Relaxed structures from a DFT study of these cases:
- bulk polar (Pca21) Hf0.5Zr0.5O2; ordered alloy, stress-free
- bulk bcc W; stress-free
- a shorted capacitor of polar (Pca21) Hf0.5Zr0.5O2 (001) between W(111) electrodes; 8 cation planes thick, ordered alloy, bcc W strained to fit the film, abrupt single-domain model

They can include metastable forms, forms that only their symmetry keeps from distorting, and reference structures, such as a clean host or a free molecule. Many lattices were held, and may come from another functional. Learned potentials proposed many of the starting structures, and made any amorphous part.

A periodic stack of film and electrode (24 Hf, 96 O, 45 W and 24 Zr atoms), relaxed in r2SCAN+rVV10 with its third lattice vector free:
189
Lattice="5.2469 5.0351 0 -5.2423 10.0702 0 2.6652 -1.5071 30.0469" pbc="T T T"
Zr 2.411 2.635 0.026
Hf 5.045 4.985 0.046
Zr -2.678 7.537 0.014
O -1.782 5.885 0.572
O 0.751 11.663 0.554
O 3.403 5.983 0.681
O -1.838 11.05 0.652
O 0.804 1.506 0.871
O 0.697 6.61 0.925
O -3.861 8.989 1.039
O -1.229 3.522 1.06
O 1.39 4.026 1.214
O -1.217 8.562 1.241
O 1.321 8.995 1.278
O -1.268 13.661 1.296
Hf 0.146 2.611 2.513
Zr -2.497 10.048 2.45
Zr 2.809 9.969 2.483
Hf 0.151 12.667 2.462
Zr 2.791 4.99 2.578
Hf 0.156 7.685 2.623
O 1.952 11.726 3.053
O 1.926 1.661 3.22
O -0.726 5.958 3.225
O 4.544 5.964 3.224
O 1.927 6.702 3.248
O -0.694 10.983 3.155
O -1.392 3.58 3.716
O 1.202 4.008 3.747
O -4.057 9.03 3.667
O 3.855 3.591 3.785
O -1.42 8.678 3.754
O 1.237 9.078 3.797
Hf 5.074 4.946 5.043
Hf -0.185 4.968 5.042
Zr -2.799 7.647 5.012
Zr 2.438 2.625 5.072
Zr 2.446 7.662 5.084
Hf -0.194 10.004 5.051
O 0.659 1.641 5.713
O -1.966 5.924 5.673
O 3.303 5.917 5.688
O 0.653 6.693 5.696
O -1.943 10.97 5.694
O 0.663 11.73 5.657
O -3.869 9.034 6.249
O -1.236 3.591 6.279
O 4.014 3.59 6.304
O 1.359 4.016 6.289
O -1.246 8.608 6.281
O 1.349 9.052 6.309
Hf 0.163 2.634 7.568
Zr 2.79 4.975 7.583
Hf 0.155 7.678 7.575
Zr -2.463 9.999 7.572
Zr 2.783 10.011 7.583
Hf 0.165 12.698 7.559
O 1.942 1.682 8.178
O -0.672 5.939 8.205
O 4.568 5.946 8.224
O 1.943 6.725 8.172
O -0.672 10.968 8.2
O 1.941 11.753 8.175
O 3.874 3.58 8.82
O 1.224 4.013 8.82
O -1.381 8.618 8.817
O 3.872 8.621 8.81
O -4.026 9.048 8.8
O 1.223 9.05 8.828
Zr 2.444 2.617 10.089
Hf 5.063 4.948 10.092
Hf -0.186 4.965 10.087
Zr -2.814 7.647 10.103
Zr 2.447 7.663 10.093
Hf -0.188 9.99 10.093
O 0.651 1.658 10.717
O -1.978 5.889 10.661
O 3.275 5.897 10.689
O 0.657 6.704 10.702
O -1.989 10.924 10.672
O 0.63 11.738 10.692
O 1.354 4.009 11.345
O -1.254 8.6 11.344
O 3.995 8.612 11.339
O -3.908 9.043 11.334
O 1.357 9.049 11.347
O 3.995 3.565 11.356
Hf 0.169 2.643 12.586
Zr 2.788 4.969 12.6
Hf 0.177 7.679 12.593
Zr -2.473 9.994 12.603
Zr 2.794 10.017 12.629
Hf 0.173 12.673 12.62
O -0.593 5.873 13.109
O -0.659 10.893 13.116
O 2.004 11.815 13.07
O 1.949 1.7 13.219
O 4.614 5.902 13.165
O 1.979 6.741 13.183
O 3.876 3.577 13.887
O 1.25 4.012 13.882
O -1.358 8.585 13.89
O 3.911 8.568 13.875
O 1.239 9.068 13.86
O 1.263 14.091 13.86
Hf -0.189 5.01 15.042
Hf 5.078 4.988 15.036
Zr 2.431 2.635 15.136
Zr -2.832 7.646 15.142
Zr 2.424 7.668 15.113
Hf -0.246 9.994 15.076
O 3.173 10.806 15.32
O 0.475 11.886 15.334
O -2.062 10.883 15.533
O 3.276 5.886 15.578
O 0.566 6.802 15.573
O 0.561 1.76 15.703
O 3.991 3.663 16.443
O 1.294 4.176 16.42
O 6.5 4.157 16.407
O 1.26 9.093 16.356
O -1.316 8.597 16.469
O 3.947 8.677 16.462
O 2.073 11.989 17.312
Zr 2.663 10.125 17.411
Hf 0.188 12.627 17.417
Hf 0.201 2.736 17.517
Zr 2.816 5.033 17.538
Hf 0.221 7.728 17.601
Zr -2.494 10.055 17.601
O 2.218 2.047 17.705
O 2.153 6.98 17.725
O -0.417 10.667 17.676
O -0.66 5.905 17.795
O 4.566 6.122 18.343
W 2.279 2.797 19.597
W 3.078 7.01 19.635
W 0.015 10.1 19.564
W -0.907 5.88 19.745
W 6.359 3.864 19.874
W 5.569 6.293 20.448
W 1.479 5.2 20.51
W -1.643 8.333 20.462
W 2.423 9.345 20.459
W 4.572 2.273 20.595
W -0.335 3.562 21.435
W 0.708 7.637 21.424
W 2.833 0.588 21.455
W 3.856 4.614 21.479
W 1.827 11.666 21.461
W 2.102 2.908 22.427
W 6.333 3.947 22.448
W 3.147 6.97 22.398
W 0.039 9.984 22.421
W -1.022 5.937 22.453
W 4.57 2.247 23.399
W 1.392 5.27 23.365
W 5.615 6.291 23.365
W -1.712 8.305 23.373
W 2.467 9.295 23.363
W 3.856 4.617 24.274
W 0.694 7.622 24.301
W 4.893 8.624 24.327
W 1.798 11.659 24.317
W 2.824 0.571 24.359
W 2.1 2.957 25.301
W 6.331 3.931 25.289
W -1.047 5.959 25.349
W 3.124 6.929 25.287
W 0.027 9.956 25.308
W 4.557 2.272 26.15
W 5.658 6.28 26.193
W 2.456 9.29 26.193
W 1.348 5.229 26.261
W -1.749 8.339 26.308
W 3.869 4.621 27
W 2.799 0.691 27.145
W 0.749 7.602 27.08
W 1.705 11.628 27.057
W 4.758 8.481 27.176
O -2 9.056 28.316
O 3.437 1.775 28.849
O 4.102 4.449 28.86
O 4.182 7.781 28.932
O 1.336 12.071 28.887
O 0.885 7.551 28.973
Hf 2.661 3.423 30.002
Zr 4.943 6.054 30.018
Hf 2.518 8.443 30.021
